Relaxed point defects in Sn2WO5 (P21/c)

Each is one defect in a periodic cell, named by the atoms that it adds and removes. Nearby atoms may have rearranged, and its site needn't be the most stable one. Unless it was free, the lattice is the bulk crystal's, which may come from another functional.

One interstitial C atom (CO80Sn32W16, charge +4), loosely relaxed in r2SCAN+rVV10:
129
Lattice="4.3439 0 -9.6803 0 13.6506 0 11.5424 0 9.6133" pbc="T T T"
O 4.258 9.57 -9.479
Sn 4.091 2.04 -8.475
O 6.355 10.417 -7.54
Sn 6.612 12.499 -7.381
O 5.995 8.068 -7.058
O 4.409 3.41 -6.874
Sn 4.443 5.566 -6.527
O 8.412 12.166 -6.286
O 3.733 1.015 -6.231
O 6.407 5.227 -5.8
W 6.107 9.365 -5.789
O 4.31 9.859 -5.588
O 7.957 9.364 -5.404
Sn 8.266 1.914 -5.306
W 4.026 2.412 -5.216
O 6.363 11.266 -5.075
O 2.303 3.096 -4.968
O 5.872 2.45 -4.708
O 9.988 10.711 -4.681
W 8.261 11.379 -4.492
O 4.385 4.5 -4.439
Sn 3.985 11.657 -4.419
O 7.987 3.792 -4.18
O 5.932 8.369 -4.174
W 6.267 4.456 -3.956
Sn 10.127 4.733 -3.86
Sn 1.935 4.933 -3.941
O 8.487 12.853 -3.607
O 3.866 1.512 -3.471
O 6.579 5.944 -3.067
Sn 7.681 8.19 -2.861
O 7.766 10.43 -2.865
Sn 4.288 8.222 -2.759
Sn 12.341 8.139 -2.659
O 12.175 10.289 -2.7
O 4.158 10.358 -2.689
Sn 5.708 1.438 -2.365
O 5.867 3.575 -2.269
O 10.207 3.562 -2.073
Sn 2.393 0.979 -2.024
Sn 10.346 1.28 -1.996
O 2.238 3.878 -2.044
O 11.638 12.727 -1.872
O 3.507 12.764 -1.875
O 5.985 8.346 -1.504
O 14.115 8.31 -1.48
O 9.642 6.027 -1.28
O 1.856 6.362 -1.04
W 3.836 11.235 -0.965
W 11.848 11.202 -1.02
Sn 7.979 11.526 -1.047
O 12.108 1.614 -0.807
O 4.116 1.684 -0.839
O 2.08 10.547 -0.793
O 10.066 10.6 -0.83
Sn 6.197 4.905 -0.567
O 5.659 11.058 -0.585
O 13.732 11.057 -0.584
Sn 13.843 4.838 -0.461
W 9.866 4.531 -0.443
W 1.956 4.244 -0.325
O 8.089 3.884 -0.228
O 0.178 4.024 -0.054
O 12.105 9.165 -0.134
O 3.979 9.199 -0.018
O 11.708 4.389 0.082
C 1.774 6.854 0.117
O 7.706 9.621 0.068
W 5.947 9.034 0.341
W 13.941 9.001 0.335
O 3.695 4.542 0.404
Sn 9.862 8.752 0.4
O 10.094 2.459 0.537
O 2.181 2.574 0.512
O 5.838 3.075 0.72
Sn 1.904 9.038 0.657
O 13.728 2.994 0.807
O 11.75 11.941 0.763
O 3.751 12.067 0.751
W 4.177 2.385 0.939
Sn 7.986 1.999 1.002
W 11.938 2.335 0.974
O 1.688 5.951 1.074
O 6.145 7.517 1.149
O 14.08 7.501 1.188
O 9.693 5.256 1.387
O 12.168 0.833 1.845
O 4.471 0.887 1.793
Sn 5.609 12.224 1.911
Sn 13.524 12.214 1.906
O 5.653 9.988 1.999
O 13.665 9.995 1.984
O 9.966 10.1 2.106
Sn 10.179 12.246 2.192
O 11.626 3.282 2.65
Sn 11.436 5.427 2.578
O 3.728 3.222 2.656
Sn 3.819 5.354 2.686
O 8.049 3.183 2.784
Sn 8.133 5.438 2.834
O 9.411 7.663 2.922
O 11.955 12.078 3.358
O 7.526 0.716 3.585
Sn 13.702 8.839 3.776
Sn 5.848 8.852 3.814
W 9.659 9.177 3.787
O 9.882 5.169 4.024
O 7.896 9.811 4.008
O 11.525 9.281 4.226
Sn 11.749 2.002 4.397
W 7.712 2.216 4.429
O 5.927 2.838 4.642
O 9.939 11.225 4.651
O 9.565 2.39 4.947
O 13.547 10.689 4.953
W 11.782 11.35 5.163
Sn 7.743 11.644 5.269
O 7.914 4.28 5.395
O 11.565 3.876 5.608
O 9.538 8.437 5.578
W 9.755 4.436 5.819
O 12.042 12.833 6.031
O 7.564 1.483 6.249
O 9.934 5.949 6.689
Sn 11.32 8.193 6.708
O 11.408 10.389 6.817
Sn 9.332 1.344 7.421
O 9.504 3.491 7.504
Sn 11.503 11.526 8.618

One interstitial C atom (CO80Sn32W16), loosely relaxed in r2SCAN+rVV10:
129
Lattice="4.3439 0 -9.6803 0 13.6506 0 11.5424 0 9.6133" pbc="T T T"
Sn 4.354 2.029 -8.727
O 6.352 10.097 -7.52
Sn 6.545 12.243 -7.403
O 4.465 3.14 -6.887
Sn 4.647 5.726 -6.782
O 5.743 7.685 -6.707
O 8.334 12.114 -6.271
O 3.343 13.35 -6.062
C 3.72 0.807 -5.859
W 6.061 9.205 -5.812
O 6.394 5.264 -5.605
O 4.303 9.834 -5.603
O 7.916 9.266 -5.409
Sn 8.248 2.009 -5.272
W 4.139 2.595 -5.158
O 6.345 11.204 -5.034
O 2.288 3.188 -4.919
O 9.944 10.692 -4.69
O 6.089 2.5 -4.543
W 8.198 11.342 -4.463
O 4.42 4.41 -4.254
Sn 4.127 11.58 -4.274
O 8.101 3.894 -4.059
O 5.924 8.426 -4.039
W 6.347 4.48 -3.843
Sn 10.174 4.818 -3.836
Sn 2.108 4.93 -3.747
O 8.416 12.842 -3.623
O 3.942 1.541 -3.481
O 6.596 5.973 -2.913
Sn 7.707 8.146 -2.857
O 12.129 10.307 -2.817
O 7.745 10.418 -2.831
Sn 12.35 8.175 -2.72
Sn 4.376 8.117 -2.566
O 4.154 10.234 -2.593
Sn 5.776 1.432 -2.358
O 5.937 3.575 -2.147
O 10.281 3.599 -2.065
Sn 10.36 1.333 -2.002
Sn 2.407 1.393 -2
O 2.316 3.651 -2.015
O 11.5 12.733 -2.04
O 3.637 12.737 -1.834
O 14.104 8.392 -1.548
O 6.134 8.328 -1.414
O 9.665 6.029 -1.257
O 1.679 6.055 -1.164
W 11.752 11.236 -1.138
O 10.004 10.544 -0.969
Sn 7.931 11.568 -1.032
O 4.188 1.677 -0.855
W 3.861 11.236 -0.944
O 12.133 1.589 -0.822
O 2.079 10.653 -0.753
O 13.609 11.173 -0.699
O 5.725 11.129 -0.54
W 1.944 4.545 -0.351
W 9.9 4.528 -0.418
Sn 6.092 4.838 -0.416
Sn 13.985 4.834 -0.445
O 8.137 3.881 -0.191
O 12.069 9.22 -0.236
O 0.186 3.875 -0.14
O 4.119 9.2 -0.07
O 15.673 9.809 0.036
O 11.758 4.409 0.099
O 7.747 9.73 0.148
O 3.793 4.429 0.177
Sn 9.818 8.779 0.336
W 13.922 9.132 0.264
Sn 1.838 8.825 0.418
W 5.979 9.094 0.398
O 2.201 2.48 0.546
O 10.16 2.487 0.536
O 11.559 12.029 0.613
O 13.791 2.979 0.729
O 5.839 2.991 0.779
O 3.756 11.983 0.834
W 4.075 2.365 0.947
Sn 7.956 2.036 1.01
W 12.013 2.377 0.953
O 14.195 7.648 1.126
O 6.215 7.607 1.262
O 9.755 5.284 1.401
O 1.8 5.307 1.477
Sn 13.418 12.331 1.642
O 4.296 0.854 1.817
O 12.243 0.878 1.851
O 13.585 10.098 1.911
O 9.963 10.129 2.045
Sn 5.549 12.284 1.965
O 5.648 10.05 2.055
Sn 10.11 12.271 2.186
Sn 11.525 5.46 2.55
O 11.726 3.328 2.637
Sn 3.625 5.405 2.568
O 3.743 3.28 2.669
O 8.109 3.246 2.771
Sn 8.195 5.486 2.842
O 9.458 7.694 2.878
O 11.953 12.104 3.236
O 7.535 0.811 3.585
Sn 13.736 8.921 3.695
W 9.68 9.215 3.742
Sn 5.804 8.842 3.81
O 9.973 5.224 4.017
O 7.903 9.812 3.961
O 11.542 9.333 4.159
Sn 11.966 2.101 4.411
W 7.748 2.312 4.432
O 5.984 2.959 4.646
O 9.943 11.261 4.564
O 13.573 10.752 4.889
O 9.583 2.453 4.98
W 11.81 11.404 5.062
Sn 7.687 11.648 5.171
O 7.979 4.373 5.354
O 9.571 8.466 5.529
O 11.603 3.914 5.649
W 9.829 4.49 5.808
O 12.025 12.898 5.911
O 7.573 1.547 6.248
O 10.021 6.002 6.691
Sn 11.339 8.225 6.701
O 11.431 10.458 6.732
Sn 9.355 1.415 7.382
O 9.501 3.552 7.499
Sn 11.534 11.625 8.52

One interstitial C atom (CO80Sn32W16, charge -2), loosely relaxed in r2SCAN+rVV10:
129
Lattice="4.3439 0 -9.6803 0 13.6506 0 11.5424 0 9.6133" pbc="T T T"
Sn 4.306 1.977 -8.442
O 6.4 10.172 -7.548
Sn 6.632 12.321 -7.433
O 4.487 3.362 -6.902
Sn 4.566 5.516 -6.775
O 5.848 7.755 -6.75
O 3.372 13.089 -6.204
C 3.754 0.674 -5.973
W 6.097 9.254 -5.858
O 4.344 9.914 -5.655
O 6.352 5.243 -5.613
O 7.954 9.308 -5.432
W 4.1 2.301 -5.272
Sn 8.134 2.008 -5.221
O 6.404 11.282 -5.051
O 2.269 2.983 -5.013
O 9.995 10.675 -4.701
O 6.021 2.441 -4.633
W 8.243 11.349 -4.489
Sn 4.15 11.741 -4.376
O 4.364 4.385 -4.248
O 5.938 8.473 -4.073
O 8.006 3.871 -4.04
W 6.205 4.456 -3.841
Sn 2.16 4.767 -3.825
Sn 10.058 4.798 -3.814
O 8.496 12.827 -3.615
O 11.868 1.559 -3.405
O 3.93 1.629 -3.339
O 6.446 5.973 -2.949
Sn 7.698 8.144 -2.897
O 7.799 10.402 -2.857
O 12.151 10.308 -2.819
Sn 12.382 8.202 -2.712
Sn 4.391 8.141 -2.629
O 4.173 10.254 -2.616
Sn 5.706 1.396 -2.308
O 5.917 3.54 -2.132
O 11.535 12.742 -2.058
Sn 10.321 1.324 -1.964
Sn 2.397 1.393 -1.959
O 2.278 3.618 -2.009
O 10.207 3.582 -2.048
O 3.698 12.754 -1.859
O 6.14 8.338 -1.448
O 9.609 6.015 -1.243
O 1.71 6.058 -1.193
W 11.789 11.269 -1.111
Sn 7.983 11.554 -1.068
O 10.037 10.524 -0.991
W 3.907 11.239 -0.998
O 4.173 1.63 -0.763
O 12.111 1.586 -0.804
O 2.118 10.684 -0.765
O 13.643 11.19 -0.736
O 5.773 11.121 -0.576
W 9.846 4.517 -0.393
W 1.897 4.55 -0.355
Sn 5.996 4.821 -0.407
Sn 14.009 4.819 -0.429
O 8.087 3.881 -0.154
O 12.105 9.262 -0.207
O 0.155 3.937 -0.149
O 4.151 9.21 -0.055
O 15.712 9.831 0.032
O 11.702 4.402 0.111
O 7.789 9.712 0.106
O 3.773 4.399 0.173
Sn 9.854 8.793 0.324
W 13.953 9.183 0.287
Sn 1.887 8.854 0.424
W 6.009 9.099 0.372
O 10.116 2.473 0.527
O 2.176 2.482 0.598
O 11.556 12.058 0.592
O 5.806 3.013 0.833
O 13.743 3 0.77
O 3.824 12.004 0.803
Sn 7.873 2.054 1.039
W 4.024 2.368 1.001
W 11.972 2.395 0.961
O 14.189 7.693 1.144
O 6.243 7.608 1.232
O 9.71 5.279 1.424
O 1.785 5.321 1.46
Sn 13.512 12.478 1.694
O 4.269 0.853 1.879
O 12.213 0.897 1.876
O 13.673 10.174 1.923
Sn 5.602 12.322 1.916
O 5.729 10.066 2.031
O 9.99 10.134 2.044
Sn 10.149 12.277 2.193
O 11.646 3.323 2.647
Sn 3.565 5.419 2.599
Sn 11.495 5.454 2.557
O 3.704 3.289 2.714
O 8.056 3.265 2.799
Sn 8.165 5.482 2.886
O 9.517 7.693 2.882
O 11.99 12.121 3.231
O 4.081 12.122 3.392
O 7.454 0.836 3.601
Sn 13.824 8.967 3.692
W 9.73 9.213 3.747
Sn 5.838 8.851 3.783
O 9.956 5.221 4.033
O 7.947 9.792 3.972
O 11.585 9.341 4.155
Sn 11.901 2.014 4.372
W 7.684 2.328 4.465
O 9.981 11.254 4.565
O 5.936 2.981 4.683
O 13.611 10.784 4.89
O 9.523 2.439 4.997
W 11.847 11.406 5.063
Sn 7.704 11.633 5.184
O 7.961 4.391 5.378
O 9.613 8.457 5.537
O 11.57 3.832 5.627
W 9.82 4.462 5.818
O 12.04 12.904 5.916
O 10.068 5.971 6.703
Sn 11.367 8.218 6.731
O 11.472 10.461 6.733
Sn 9.324 1.405 7.394
O 9.48 3.539 7.517
O 9.787 8.411 8.148
Sn 11.568 11.642 8.522

One interstitial C atom (CO80Sn32W16, charge -1, atomic moments summing to 0.8 μB), loosely relaxed in r2SCAN+rVV10:
129
Lattice="4.3439 0 -9.6803 0 13.6506 0 11.5424 0 9.6133" pbc="T T T"
Sn 4.324 2.077 -8.574
O 6.398 10.145 -7.535
Sn 6.617 12.29 -7.411
O 4.48 3.339 -6.88
Sn 4.583 5.568 -6.776
O 5.857 7.719 -6.737
O 8.413 12.11 -6.281
O 3.31 13.215 -6.15
C 3.717 0.739 -5.951
W 6.108 9.222 -5.843
O 6.355 5.249 -5.607
O 4.346 9.858 -5.628
O 7.964 9.285 -5.421
Sn 8.158 2.012 -5.237
W 4.104 2.412 -5.224
O 2.257 3.037 -4.971
O 6.403 11.243 -5.032
O 9.998 10.676 -4.695
O 6.034 2.462 -4.598
W 8.246 11.34 -4.477
O 4.37 4.38 -4.253
Sn 4.159 11.645 -4.322
O 5.956 8.448 -4.058
O 8.021 3.883 -4.046
W 6.235 4.463 -3.836
Sn 2.124 4.816 -3.803
Sn 10.081 4.81 -3.82
O 8.487 12.826 -3.615
O 3.923 1.599 -3.383
O 6.471 5.968 -2.925
Sn 7.725 8.142 -2.886
O 12.162 10.313 -2.816
O 7.811 10.396 -2.843
Sn 12.378 8.192 -2.712
Sn 4.41 8.128 -2.608
O 4.187 10.248 -2.611
Sn 5.719 1.401 -2.311
O 5.914 3.543 -2.132
O 10.213 3.589 -2.055
Sn 10.322 1.33 -1.976
Sn 2.385 1.389 -1.966
O 2.266 3.622 -2.015
O 11.539 12.743 -2.046
O 3.692 12.746 -1.85
O 6.16 8.335 -1.436
O 9.61 6.023 -1.251
O 1.671 6.048 -1.192
W 11.792 11.257 -1.124
Sn 7.982 11.56 -1.057
O 10.043 10.538 -0.977
W 3.907 11.24 -0.972
O 4.161 1.648 -0.79
O 12.108 1.598 -0.815
O 2.123 10.669 -0.76
O 13.647 11.186 -0.718
O 5.774 11.125 -0.565
W 1.91 4.548 -0.356
W 9.849 4.525 -0.404
Sn 6.024 4.83 -0.412
Sn 13.967 4.836 -0.446
O 8.09 3.882 -0.166
O 12.108 9.248 -0.219
O 0.151 3.898 -0.127
O 4.161 9.209 -0.06
O 15.713 9.817 0.035
O 11.708 4.413 0.097
O 7.794 9.721 0.122
O 3.766 4.416 0.154
Sn 9.86 8.79 0.332
W 13.957 9.159 0.278
Sn 1.888 8.84 0.426
W 6.02 9.095 0.379
O 10.12 2.482 0.531
O 2.169 2.489 0.579
O 11.575 12.048 0.605
O 13.747 3.01 0.749
O 5.801 3.006 0.819
O 3.815 11.997 0.816
Sn 7.897 2.049 1.032
W 4.034 2.368 0.988
W 11.976 2.393 0.955
O 14.201 7.668 1.135
O 6.253 7.607 1.243
O 9.711 5.282 1.413
O 1.781 5.315 1.46
Sn 13.467 12.409 1.663
O 4.269 0.855 1.858
O 12.216 0.892 1.855
O 13.652 10.139 1.919
Sn 5.604 12.297 1.935
O 5.722 10.059 2.039
O 9.995 10.132 2.046
Sn 10.142 12.271 2.191
O 11.663 3.33 2.639
Sn 3.57 5.424 2.597
Sn 11.487 5.466 2.554
O 3.698 3.29 2.695
O 8.055 3.265 2.788
Sn 8.158 5.488 2.867
O 9.503 7.693 2.88
O 11.985 12.108 3.23
O 7.46 0.833 3.591
Sn 13.8 8.938 3.692
W 9.722 9.212 3.746
Sn 5.849 8.845 3.79
O 9.944 5.225 4.023
O 7.945 9.805 3.966
O 11.578 9.332 4.158
Sn 11.895 2.043 4.379
W 7.685 2.326 4.451
O 9.981 11.256 4.57
O 5.933 2.978 4.671
O 13.61 10.762 4.887
O 9.525 2.449 4.986
W 11.847 11.401 5.065
Sn 7.711 11.642 5.178
O 7.948 4.391 5.368
O 9.602 8.461 5.534
O 11.564 3.863 5.627
W 9.804 4.476 5.809
O 12.058 12.897 5.913
O 7.525 1.558 6.262
O 10.029 5.988 6.691
Sn 11.364 8.217 6.717
O 11.472 10.457 6.733
Sn 9.321 1.412 7.381
O 9.472 3.549 7.505
O 9.787 8.403 8.141
Sn 11.571 11.632 8.525

One interstitial C atom (CO80Sn32W16, charge +1, atomic moments summing to 0.8 μB), loosely relaxed in r2SCAN+rVV10:
129
Lattice="4.3439 0 -9.6803 0 13.6506 0 11.5424 0 9.6133" pbc="T T T"
Sn 4.338 2.058 -8.69
O 6.357 10.097 -7.52
Sn 6.551 12.236 -7.409
O 4.477 3.181 -6.848
Sn 4.656 5.787 -6.797
O 5.792 7.68 -6.716
O 8.338 12.113 -6.276
O 3.221 13.412 -6.031
C 3.609 0.847 -5.861
W 6.081 9.203 -5.807
O 6.397 5.267 -5.595
O 4.311 9.792 -5.592
O 7.933 9.274 -5.403
Sn 8.296 2.006 -5.297
W 4.151 2.702 -5.097
O 6.351 11.195 -5.028
O 2.323 3.185 -4.917
O 9.951 10.701 -4.683
O 6.051 2.531 -4.588
W 8.207 11.355 -4.464
Sn 4.116 11.537 -4.275
O 4.422 4.437 -4.237
O 8.117 3.88 -4.05
O 5.953 8.418 -4.037
W 6.397 4.499 -3.839
Sn 10.198 4.824 -3.819
Sn 2.03 4.939 -3.703
O 8.418 12.859 -3.63
O 3.956 1.536 -3.501
O 6.659 5.983 -2.913
Sn 7.744 8.188 -2.849
O 12.138 10.305 -2.82
O 7.754 10.435 -2.826
Sn 12.344 8.167 -2.72
Sn 4.402 8.111 -2.569
O 4.158 10.225 -2.599
Sn 5.771 1.441 -2.324
O 5.941 3.592 -2.166
O 10.291 3.596 -2.06
Sn 10.375 1.322 -2.006
Sn 2.4 1.377 -2.006
O 2.292 3.628 -2.016
O 11.506 12.731 -2.038
O 3.662 12.733 -1.851
O 6.154 8.33 -1.415
O 9.667 6.026 -1.262
O 1.667 6.029 -1.196
W 11.748 11.223 -1.15
O 10.005 10.537 -0.974
Sn 7.938 11.575 -1.023
O 4.183 1.673 -0.864
W 3.873 11.238 -0.945
O 12.139 1.589 -0.812
O 2.088 10.66 -0.751
O 13.605 11.169 -0.684
O 5.735 11.13 -0.545
W 9.898 4.528 -0.418
Sn 6.096 4.844 -0.409
Sn 13.969 4.834 -0.442
W 1.937 4.536 -0.347
O 8.134 3.881 -0.195
O 12.071 9.208 -0.247
O 0.177 3.875 -0.122
O 4.13 9.204 -0.076
O 15.671 9.803 0.035
O 11.754 4.412 0.111
O 3.787 4.427 0.163
O 7.756 9.734 0.152
Sn 9.82 8.771 0.338
W 13.926 9.113 0.253
Sn 1.848 8.829 0.414
W 5.99 9.09 0.397
O 2.199 2.479 0.539
O 10.155 2.486 0.537
O 11.551 12.02 0.608
O 13.787 2.981 0.748
O 5.835 2.988 0.76
O 3.763 11.993 0.827
W 4.07 2.37 0.945
Sn 7.961 2.033 1.004
W 12.004 2.377 0.963
O 14.205 7.63 1.117
O 6.225 7.602 1.259
O 9.746 5.287 1.4
O 1.801 5.32 1.467
Sn 13.406 12.271 1.604
O 4.295 0.864 1.821
O 12.219 0.883 1.867
O 13.573 10.071 1.905
O 9.965 10.119 2.047
Sn 5.56 12.272 1.963
O 5.656 10.048 2.053
Sn 10.108 12.259 2.181
Sn 11.516 5.471 2.548
O 11.707 3.333 2.648
Sn 3.627 5.416 2.56
O 3.754 3.29 2.663
O 8.101 3.24 2.773
Sn 8.189 5.502 2.835
O 9.433 7.685 2.879
O 11.952 12.086 3.229
O 7.534 0.799 3.587
Sn 13.719 8.897 3.691
W 9.67 9.207 3.741
Sn 5.812 8.846 3.815
O 9.963 5.226 4.023
O 7.899 9.816 3.959
O 11.533 9.315 4.161
Sn 11.854 2.094 4.41
W 7.751 2.3 4.424
O 5.984 2.942 4.646
O 9.941 11.249 4.57
O 9.606 2.452 4.949
O 13.568 10.727 4.884
W 11.809 11.393 5.052
Sn 7.695 11.655 5.167
O 7.977 4.354 5.369
O 9.561 8.458 5.526
O 11.605 3.916 5.648
W 9.816 4.495 5.811
O 12.03 12.89 5.896
O 7.599 1.548 6.246
O 10.002 6.003 6.692
Sn 11.338 8.235 6.689
O 11.43 10.451 6.73
Sn 9.362 1.406 7.407
O 9.511 3.546 7.495
O 9.76 8.383 8.125
Sn 11.536 11.618 8.515

One interstitial C atom (CO80Sn32W16, charge +3, atomic moments summing to 0.9 μB), loosely relaxed in r2SCAN+rVV10:
129
Lattice="4.3439 0 -9.6803 0 13.6506 0 11.5424 0 9.6133" pbc="T T T"
O 4.248 9.586 -9.468
Sn 4.169 2.062 -8.621
O 6.357 10.407 -7.54
Sn 6.598 12.501 -7.375
O 5.961 8.059 -7.051
O 4.409 3.313 -6.886
Sn 4.452 5.489 -6.588
O 8.402 12.166 -6.282
O 3.774 0.887 -6.12
O 6.401 5.186 -5.836
W 6.091 9.359 -5.791
O 4.297 9.872 -5.599
O 7.943 9.36 -5.409
Sn 8.275 1.92 -5.278
W 4.043 2.347 -5.229
O 6.354 11.264 -5.074
O 2.314 3.04 -4.981
O 5.885 2.44 -4.704
O 9.978 10.704 -4.682
O 4.376 4.5 -4.458
W 8.25 11.37 -4.492
Sn 3.982 11.665 -4.41
O 7.985 3.809 -4.162
O 5.916 8.382 -4.169
W 6.257 4.462 -3.975
Sn 2 4.909 -3.98
Sn 10.134 4.741 -3.849
O 8.48 12.837 -3.596
O 3.886 1.527 -3.429
O 6.545 5.965 -3.106
Sn 7.666 8.171 -2.861
O 7.759 10.417 -2.866
Sn 4.285 8.214 -2.743
O 12.164 10.286 -2.702
O 4.143 10.35 -2.687
Sn 12.341 8.137 -2.649
Sn 5.713 1.46 -2.329
O 5.855 3.595 -2.274
O 10.21 3.559 -2.071
O 2.288 3.92 -2.071
Sn 2.406 1.02 -2.006
Sn 10.343 1.301 -1.995
O 11.644 12.726 -1.88
O 3.483 12.756 -1.877
O 14.115 8.315 -1.476
O 5.985 8.35 -1.497
O 9.654 6.024 -1.275
O 1.879 6.394 -1.065
Sn 7.972 11.534 -1.061
W 3.824 11.237 -0.969
W 11.845 11.205 -1.021
O 12.105 1.615 -0.814
O 4.115 1.665 -0.826
O 2.068 10.539 -0.795
O 10.06 10.608 -0.83
O 5.65 11.072 -0.593
O 13.726 11.062 -0.59
Sn 13.955 4.834 -0.453
Sn 6.174 4.868 -0.538
W 1.975 4.299 -0.359
W 9.874 4.527 -0.432
O 8.09 3.875 -0.222
O 12.098 9.166 -0.139
O 0.134 3.935 -0.025
O 3.98 9.207 -0.016
O 11.7 4.393 0.102
C 1.775 6.881 0.094
O 7.702 9.642 0.068
W 13.936 9.012 0.343
W 5.942 9.055 0.347
Sn 9.849 8.762 0.398
O 10.098 2.457 0.531
O 2.18 2.589 0.545
O 3.731 4.513 0.507
O 5.831 3.032 0.695
Sn 1.895 9.035 0.656
O 3.731 12.066 0.75
O 13.723 2.996 0.786
O 11.743 11.95 0.76
Sn 7.976 2.004 0.996
W 11.953 2.348 0.97
W 4.133 2.395 0.955
O 1.668 5.952 1.036
O 6.15 7.545 1.164
O 14.088 7.513 1.194
O 9.679 5.261 1.393
O 12.187 0.838 1.838
O 4.376 0.882 1.822
Sn 5.579 12.271 1.9
Sn 13.51 12.253 1.917
O 5.65 10.015 1.997
O 13.646 10.004 1.983
O 9.959 10.106 2.105
Sn 10.168 12.251 2.186
Sn 3.841 5.344 2.648
Sn 11.444 5.425 2.555
O 3.788 3.22 2.714
O 11.629 3.28 2.651
O 8.041 3.19 2.782
Sn 8.134 5.431 2.849
O 9.415 7.671 2.921
O 11.937 12.09 3.36
O 7.52 0.726 3.592
Sn 13.702 8.848 3.774
Sn 5.839 8.856 3.799
W 9.656 9.182 3.79
O 9.898 5.17 4.018
O 7.89 9.81 4.007
O 11.521 9.29 4.224
Sn 11.767 1.994 4.391
W 7.718 2.226 4.435
O 5.94 2.854 4.665
O 9.927 11.227 4.656
O 9.57 2.394 4.939
O 13.539 10.702 4.95
W 11.771 11.355 5.167
Sn 7.728 11.642 5.268
O 7.937 4.29 5.395
O 11.585 3.86 5.596
O 9.536 8.438 5.579
W 9.786 4.435 5.814
O 12.027 12.839 6.033
O 7.573 1.488 6.253
O 9.994 5.951 6.676
Sn 11.316 8.183 6.713
O 11.402 10.394 6.818
Sn 9.333 1.355 7.432
O 9.524 3.497 7.497
Sn 11.5 11.533 8.62

One interstitial C atom (CO80Sn32W16, charge +4), loosely relaxed in HSE06:
129
Lattice="4.3439 0 -9.6803 0 13.6506 0 11.5424 0 9.6133" pbc="T T T"
Sn 4.117 2.067 -8.465
O 6.316 10.414 -7.533
Sn 6.594 12.486 -7.385
O 5.98 8.087 -7.034
O 4.38 3.409 -6.843
Sn 4.433 5.541 -6.472
O 8.391 12.168 -6.295
O 3.751 1.009 -6.198
O 6.409 5.191 -5.808
W 6.087 9.374 -5.775
O 4.3 9.863 -5.57
O 7.934 9.373 -5.395
Sn 8.287 1.912 -5.328
W 4.036 2.399 -5.192
O 6.353 11.271 -5.081
O 2.323 3.081 -4.924
O 5.879 2.448 -4.712
O 9.966 10.733 -4.706
W 8.244 11.389 -4.506
O 4.403 4.502 -4.425
Sn 3.956 11.644 -4.394
O 8.002 3.793 -4.209
O 5.916 8.375 -4.172
W 6.29 4.446 -3.967
Sn 1.939 4.935 -3.954
Sn 10.15 4.729 -3.859
O 8.452 12.862 -3.632
O 3.895 1.493 -3.464
O 6.599 5.933 -3.102
Sn 7.651 8.205 -2.858
O 7.767 10.441 -2.882
Sn 4.263 8.213 -2.773
Sn 12.347 8.138 -2.661
O 4.096 10.335 -2.669
O 12.143 10.274 -2.682
Sn 5.74 1.436 -2.374
O 5.917 3.569 -2.285
O 10.209 3.58 -2.065
Sn 2.421 1.001 -2.015
Sn 10.364 1.308 -1.999
O 2.222 3.93 -2.033
O 3.483 12.74 -1.85
O 11.657 12.71 -1.846
O 5.942 8.331 -1.512
O 14.117 8.301 -1.479
O 9.681 6.04 -1.254
Sn 7.957 11.513 -1.057
O 1.929 6.395 -1.013
W 3.805 11.216 -0.954
W 11.838 11.186 -1.013
O 4.14 1.69 -0.853
O 12.116 1.646 -0.82
O 2.056 10.538 -0.76
O 10.059 10.607 -0.812
Sn 6.219 4.896 -0.581
O 5.622 11.038 -0.593
O 13.718 11.026 -0.58
Sn 13.847 4.838 -0.481
W 9.886 4.541 -0.434
W 1.983 4.287 -0.318
O 8.114 3.906 -0.22
O 12.097 9.141 -0.134
O 0.226 4.077 -0.01
O 3.956 9.205 -0.006
O 7.663 9.615 0.041
O 11.722 4.397 0.078
C 1.818 6.878 0.14
O 15.781 9.554 0.143
W 5.913 9.028 0.327
W 13.928 8.981 0.332
O 3.71 4.555 0.409
Sn 9.843 8.762 0.407
O 10.114 2.482 0.542
O 2.214 2.593 0.488
O 5.845 3.076 0.695
Sn 1.877 9.049 0.676
O 13.743 2.993 0.783
O 11.75 11.916 0.77
O 3.73 12.045 0.758
W 4.189 2.388 0.918
Sn 8.006 2.008 0.999
W 11.955 2.35 0.966
O 1.718 5.985 1.076
O 6.113 7.514 1.122
O 14.066 7.482 1.169
O 9.713 5.253 1.393
O 12.165 0.849 1.817
O 4.488 0.896 1.757
Sn 5.583 12.211 1.894
Sn 13.516 12.181 1.909
O 5.641 9.975 1.982
O 13.666 9.967 1.978
O 9.938 10.104 2.119
Sn 10.181 12.241 2.183
O 3.758 3.214 2.636
O 11.668 3.293 2.634
Sn 11.445 5.429 2.585
Sn 3.838 5.333 2.71
O 8.046 3.173 2.791
Sn 8.145 5.412 2.828
O 9.428 7.673 2.947
O 11.946 12.063 3.353
O 7.545 0.713 3.602
Sn 13.682 8.836 3.78
Sn 5.828 8.866 3.806
W 9.65 9.186 3.793
O 9.887 5.15 4.011
O 7.89 9.801 4.019
O 11.513 9.294 4.222
Sn 11.752 2.013 4.387
W 7.724 2.21 4.432
O 5.948 2.829 4.653
O 9.932 11.224 4.656
O 9.571 2.394 4.937
O 13.526 10.69 4.943
W 11.766 11.349 5.157
Sn 7.736 11.63 5.279
O 7.926 4.275 5.39
O 11.571 3.893 5.587
O 9.538 8.465 5.589
W 9.764 4.431 5.807
O 12.011 12.833 6.008
O 7.583 1.485 6.249
O 9.925 5.941 6.661
Sn 11.311 8.203 6.703
O 11.415 10.388 6.808
Sn 9.338 1.348 7.426
O 9.536 3.489 7.482
Sn 11.471 11.508 8.618
